Relaxed structures: F-43m BAs(110) on Imma BaPbO3(001)

3 cells of BAs(110) on 1 of BaPbO3(001), with [1-1-2] along [100]; the film is strained by +3.0% and +2.7% in the plane and −0.7% along its normal. The learned potential PET-MAD placed the film on the substrate, for up to three pairs of terminations. DFT then relaxed up to 6 Å on each side of the interface, with the rest of the substrate held and the rest of the film rigid, and the same atoms of each slab alone.

The interface (42 As, 42 B, 16 Ba, 48 O and 16 Pb atoms), relaxed in r2SCAN+rVV10:
164
Lattice="6.0281 0 0 0 8.5071 0 0 0 60.48" pbc="T T F"
O 4.826 0.058 6.684
O 4.829 4.186 6.688
O 2.594 6.374 7.359
Ba 6.019 2.122 7.722
Ba 5.963 6.376 7.688
Pb 3.123 4.3 7.803
Pb 3.123 8.456 7.802
O 2.725 2.124 7.948
O 1.393 4.437 9.088
O 1.394 8.315 9.084
O 4.35 4.567 9.547
O 4.35 8.187 9.546
O 5.973 2.124 10.39
Pb 6.024 0.002 10.83
Ba 3.015 2.124 10.822
Pb 6.024 4.249 10.831
Ba 2.928 6.376 10.857
O 0.153 6.38 11.198
O 1.507 0.311 12.365
O 4.521 0.311 12.365
O 1.507 3.943 12.365
O 4.521 3.943 12.365
O 3.014 6.38 13.486
Pb 3.014 0 13.893
Ba 0 2.127 13.866
Pb 3.014 4.253 13.893
Ba 0 6.38 13.92
O 3.014 2.127 14.299
O 1.507 4.564 15.42
O 4.521 4.564 15.42
O 1.507 8.196 15.42
O 4.521 8.196 15.42
O 0 2.127 16.541
Pb 0 0 16.948
Pb 0 4.253 16.948
Ba 3.014 6.38 16.921
Ba 3.014 2.127 16.975
O 0 6.38 17.354
O 1.507 0.311 18.475
O 4.521 0.311 18.475
O 1.507 3.943 18.475
O 4.521 3.943 18.475
O 3.014 6.38 19.596
Pb 3.014 0 20.003
Ba 0 2.127 19.976
Pb 3.014 4.253 20.003
Ba 0 6.38 20.03
O 3.014 2.127 20.409
O 1.507 4.564 21.53
O 4.521 4.564 21.53
O 1.507 8.196 21.53
O 4.521 8.196 21.53
O 0 2.127 22.651
Ba 3.014 6.38 23.031
Pb 0 0 23.058
Ba 3.014 2.127 23.085
Pb 0 4.253 23.058
O 0 6.38 23.464
O 1.507 0.311 24.585
O 4.521 0.311 24.585
O 1.507 3.943 24.585
O 4.521 3.943 24.585
O 2.925 6.366 25.8
Ba 6.015 2.12 25.999
Pb 2.998 4.251 26.123
Ba 0.03 6.312 26.098
Pb 3.026 8.486 26.068
O 3 2.115 26.383
O 4.618 8.102 27.6
O 4.453 4.542 27.755
O 1.624 8.28 27.753
O 1.44 4.548 27.876
O 5.801 2.078 28.63
Ba 2.977 2.085 28.907
Ba 3.105 6.437 28.982
Pb 6.01 0.05 29.196
Pb 5.943 4.075 29.4
O 3.728 0.247 30.611
O 5.614 6.188 30.572
O 1.58 3.254 30.726
B 4.245 0.779 31.731
B 0.217 6.509 31.743
B 2.234 3.761 31.805
As 4.302 3.022 31.86
As 0.214 0.11 32.043
As 2.225 5.837 31.984
B 5.303 3.717 33.53
As 3.269 0.161 33.575
B 1.301 0.909 33.576
As 1.279 3.01 33.598
As 5.25 5.827 33.565
B 3.248 6.553 33.582
B 4.288 0.888 35.233
As 4.28 3.003 35.238
B 0.262 6.551 35.227
As 0.248 0.16 35.252
B 2.285 3.729 35.251
As 2.261 5.84 35.269
As 3.275 0.171 36.921
B 1.276 0.885 36.921
As 1.265 3.006 36.921
B 5.295 3.721 36.921
As 5.284 5.842 36.921
B 3.285 6.557 36.921
As 0.26 0.171 38.599
B 4.29 0.885 38.6
As 4.279 3.006 38.599
B 2.28 3.721 38.6
As 2.27 5.842 38.599
B 0.271 6.557 38.6
As 3.275 0.171 40.278
B 1.276 0.885 40.279
As 1.265 3.006 40.278
B 5.295 3.721 40.279
As 5.284 5.842 40.278
B 3.285 6.557 40.279
As 0.26 0.171 41.957
B 4.29 0.885 41.958
As 4.279 3.006 41.957
B 2.28 3.721 41.958
As 2.27 5.842 41.957
B 0.271 6.557 41.958
As 3.275 0.171 43.636
B 1.276 0.885 43.637
As 1.265 3.006 43.636
B 5.295 3.721 43.637
As 5.284 5.842 43.636
B 3.285 6.557 43.637
As 0.26 0.171 45.315
B 4.29 0.885 45.316
As 4.279 3.006 45.315
B 2.28 3.721 45.316
As 2.27 5.842 45.315
B 0.271 6.557 45.316
As 3.275 0.171 46.994
B 1.276 0.885 46.995
As 1.265 3.006 46.994
B 5.295 3.721 46.995
As 5.284 5.842 46.994
B 3.285 6.557 46.995
As 0.26 0.171 48.673
B 4.29 0.885 48.674
As 4.279 3.006 48.673
B 2.28 3.721 48.674
As 2.27 5.842 48.673
B 0.271 6.557 48.674
As 3.28 0.18 50.347
B 1.281 0.894 50.342
As 1.271 3.016 50.347
B 5.3 3.73 50.342
As 5.29 5.852 50.347
B 3.291 6.565 50.342
As 0.22 0.148 52.035
B 4.287 0.888 52.032
As 4.239 2.984 52.035
B 2.278 3.724 52.032
As 2.23 5.82 52.035
B 0.269 6.56 52.032
B 1.485 1.037 53.296
B 5.504 3.872 53.296
B 3.495 6.708 53.296
As 3.297 0.193 53.793
As 1.288 3.028 53.793
As 5.307 5.864 53.793

The strained slab of F-43m BAs(110) alone (42 As and 42 B atoms), relaxed in r2SCAN+rVV10:
84
Lattice="6.0281 0 0 0 8.5071 0 0 0 35.84" pbc="T T F"
As 0.217 0.188 6.917
As 4.236 3.023 6.917
As 2.226 5.858 6.917
B 4.431 1.033 7.432
B 2.422 3.868 7.431
B 0.413 6.705 7.433
As 3.16 0.136 8.688
B 1.197 0.875 8.689
As 1.151 2.971 8.687
B 5.215 3.712 8.689
As 5.17 5.808 8.688
B 3.206 6.547 8.689
As 0.187 0.165 10.363
B 4.223 0.884 10.373
As 4.205 3 10.363
B 2.213 3.72 10.373
As 2.196 5.836 10.363
B 0.204 6.556 10.373
As 3.198 0.163 12.043
B 1.199 0.878 12.043
As 1.189 2.999 12.043
B 5.218 3.713 12.043
As 5.207 5.835 12.043
B 3.209 6.549 12.043
As 0.184 0.163 13.722
B 4.213 0.878 13.722
As 4.203 2.999 13.722
B 2.204 3.713 13.722
As 2.193 5.835 13.722
B 0.194 6.549 13.722
As 3.198 0.163 15.401
B 1.199 0.878 15.401
As 1.189 2.999 15.401
B 5.218 3.713 15.401
As 5.207 5.835 15.401
B 3.209 6.549 15.401
As 0.184 0.163 17.079
B 4.213 0.878 17.08
As 4.203 2.999 17.079
B 2.204 3.713 17.08
As 2.193 5.835 17.079
B 0.194 6.549 17.08
As 3.198 0.163 18.758
B 1.199 0.878 18.759
As 1.189 2.999 18.758
B 5.218 3.713 18.759
As 5.207 5.835 18.758
B 3.209 6.549 18.759
As 0.184 0.163 20.437
B 4.213 0.878 20.438
As 4.203 2.999 20.437
B 2.204 3.713 20.438
As 2.193 5.835 20.437
B 0.194 6.549 20.438
As 3.198 0.163 22.116
B 1.199 0.878 22.117
As 1.189 2.999 22.116
B 5.218 3.713 22.117
As 5.207 5.835 22.116
B 3.209 6.549 22.117
As 0.184 0.163 23.795
B 4.213 0.878 23.796
As 4.203 2.999 23.795
B 2.204 3.713 23.796
As 2.193 5.835 23.795
B 0.194 6.549 23.796
As 3.204 0.173 25.469
B 1.204 0.886 25.464
As 1.195 3.009 25.469
B 5.223 3.722 25.464
As 5.213 5.844 25.469
B 3.214 6.558 25.464
As 0.144 0.141 27.157
B 4.211 0.881 27.154
As 4.163 2.977 27.157
B 2.201 3.716 27.154
As 2.153 5.812 27.157
B 0.192 6.552 27.154
B 1.409 1.029 28.418
B 5.428 3.865 28.418
B 3.418 6.7 28.418
As 3.221 0.185 28.915
As 1.211 3.021 28.915
As 5.23 5.856 28.915
